Relaxed structures: Fm-3m Pt(111) on P-6m2 WN(0001)

7 cells of Pt(111) on 7 of WN(0001), with [1-32] along [5-4-10]; the film is strained by +2.2% and +2.2% in the plane and −2.7% along its normal. The learned potential PET-MAD placed the film on the substrate, for up to three pairs of terminations. DFT then relaxed up to 6 Å on each side of the interface, with the rest of the substrate held and the rest of the film rigid, and the same atoms of each slab alone.

The interface (N28Pt42W28), relaxed in r2SCAN+rVV10:
98
Lattice="-1.4224 7.3912 0 -5.6898 -4.9275 0 0 0 38.4" pbc="T T F"
N -5.683 -3.28 7.636
N -4.261 -0.816 7.636
N -1.416 -0.817 7.636
N -5.683 1.647 7.636
N -2.838 1.647 7.636
N -4.261 4.111 7.636
N -1.416 4.111 7.636
W -5.684 -4.923 8.765
W -4.262 -2.46 8.765
W -5.684 0.004 8.765
W -2.84 0.004 8.765
W -4.262 2.468 8.765
W -1.417 2.468 8.765
W -2.84 4.932 8.765
N -5.687 -3.283 10.303
N -4.265 -0.819 10.303
N -1.42 -0.819 10.303
N -5.687 1.645 10.303
N -2.842 1.645 10.303
N -4.265 4.109 10.303
N -1.42 4.109 10.303
W -5.688 -4.925 11.674
W -4.266 -2.461 11.674
W -5.688 0.002 11.674
W -2.843 0.002 11.674
W -4.266 2.466 11.674
W -1.421 2.466 11.674
W -2.844 4.93 11.674
N -5.691 -3.285 13.118
N -4.267 -0.822 13.131
N -1.425 -0.82 13.12
N -5.693 1.641 13.127
N -2.848 1.645 13.13
N -4.269 4.105 13.119
N -1.424 4.107 13.12
W -4.266 -2.461 14.552
W -5.688 0.001 14.556
W -2.845 0.006 14.553
W -7.111 2.464 14.551
W -4.271 2.466 14.555
W -1.423 2.468 14.552
W -2.846 4.93 14.552
N -5.69 -3.281 15.968
N -4.266 -0.815 15.991
N -1.42 -0.817 15.977
N -5.69 1.643 15.991
N -2.847 1.648 15.99
N -4.269 4.111 15.98
N -1.422 4.107 15.98
W -5.685 -4.913 17.407
W -4.282 -2.462 17.408
W -5.681 0 17.415
W -2.849 0.013 17.411
W -4.276 2.457 17.412
W -1.415 2.456 17.407
W -2.844 4.929 17.401
Pt -4.273 -0.816 19.529
Pt -1.44 -0.823 19.484
Pt -5.693 1.649 19.531
Pt -2.849 1.638 19.527
Pt -4.254 4.096 19.482
Pt -1.422 4.122 19.488
Pt -5.687 -3.28 19.576
Pt -4.672 -1.97 21.92
Pt -4.267 0.853 21.861
Pt -1.626 1.922 21.91
Pt -6.508 2.61 21.916
Pt -2.048 -0.909 21.996
Pt -3.854 3.667 22
Pt -1.219 4.742 21.996
Pt -4.076 -3.484 24.176
Pt -6.303 -1.734 24.173
Pt -3.688 -0.667 24.164
Pt -1.011 0.392 24.172
Pt -5.877 1.111 24.163
Pt -3.242 2.12 24.162
Pt -2.847 4.962 24.194
Pt -5.696 -3.249 26.358
Pt -3.055 -2.193 26.358
Pt -5.29 -0.433 26.358
Pt -2.648 0.623 26.358
Pt -4.884 2.383 26.358
Pt -2.242 3.438 26.358
Pt -1.835 6.254 26.358
Pt -4.681 -1.957 28.544
Pt -2.04 -0.901 28.544
Pt -4.275 0.859 28.544
Pt -1.633 1.915 28.544
Pt -6.51 2.619 28.544
Pt -3.869 3.675 28.544
Pt -1.227 4.731 28.544
Pt -4.075 -3.48 30.768
Pt -3.668 -0.665 30.768
Pt -1.027 0.391 30.768
Pt -5.904 1.095 30.768
Pt -3.262 2.151 30.768
Pt -0.62 3.207 30.768
Pt -2.855 4.967 30.768

The strained slab of Fm-3m Pt(111) alone (Pt42), relaxed in r2SCAN+rVV10:
42
Lattice="-1.4224 7.3912 0 -5.6898 -4.9275 0 0 0 25.6" pbc="T T F"
Pt -5.692 -3.256 7.317
Pt -3.05 -2.2 7.317
Pt -5.285 -0.44 7.317
Pt -2.643 0.615 7.317
Pt -4.879 2.375 7.317
Pt -2.237 3.431 7.317
Pt -1.831 6.247 7.317
Pt -4.678 -1.967 9.545
Pt -2.037 -0.911 9.545
Pt -4.272 0.849 9.545
Pt -1.63 1.905 9.545
Pt -6.507 2.609 9.545
Pt -3.865 3.665 9.545
Pt -1.224 4.721 9.545
Pt -4.067 -3.491 11.72
Pt -6.302 -1.731 11.72
Pt -3.66 -0.675 11.72
Pt -1.019 0.381 11.72
Pt -5.896 1.085 11.72
Pt -3.254 2.141 11.72
Pt -2.847 4.957 11.72
Pt -5.691 -3.257 13.894
Pt -3.05 -2.202 13.894
Pt -5.285 -0.442 13.894
Pt -2.643 0.614 13.894
Pt -4.879 2.374 13.894
Pt -2.237 3.43 13.894
Pt -1.83 6.246 13.894
Pt -4.676 -1.965 16.079
Pt -2.035 -0.909 16.079
Pt -4.27 0.85 16.079
Pt -1.628 1.906 16.079
Pt -6.505 2.61 16.079
Pt -3.864 3.666 16.079
Pt -1.222 4.722 16.079
Pt -4.07 -3.489 18.303
Pt -3.663 -0.673 18.303
Pt -1.022 0.383 18.303
Pt -5.899 1.087 18.303
Pt -3.257 2.142 18.303
Pt -0.615 3.198 18.303
Pt -2.85 4.958 18.303
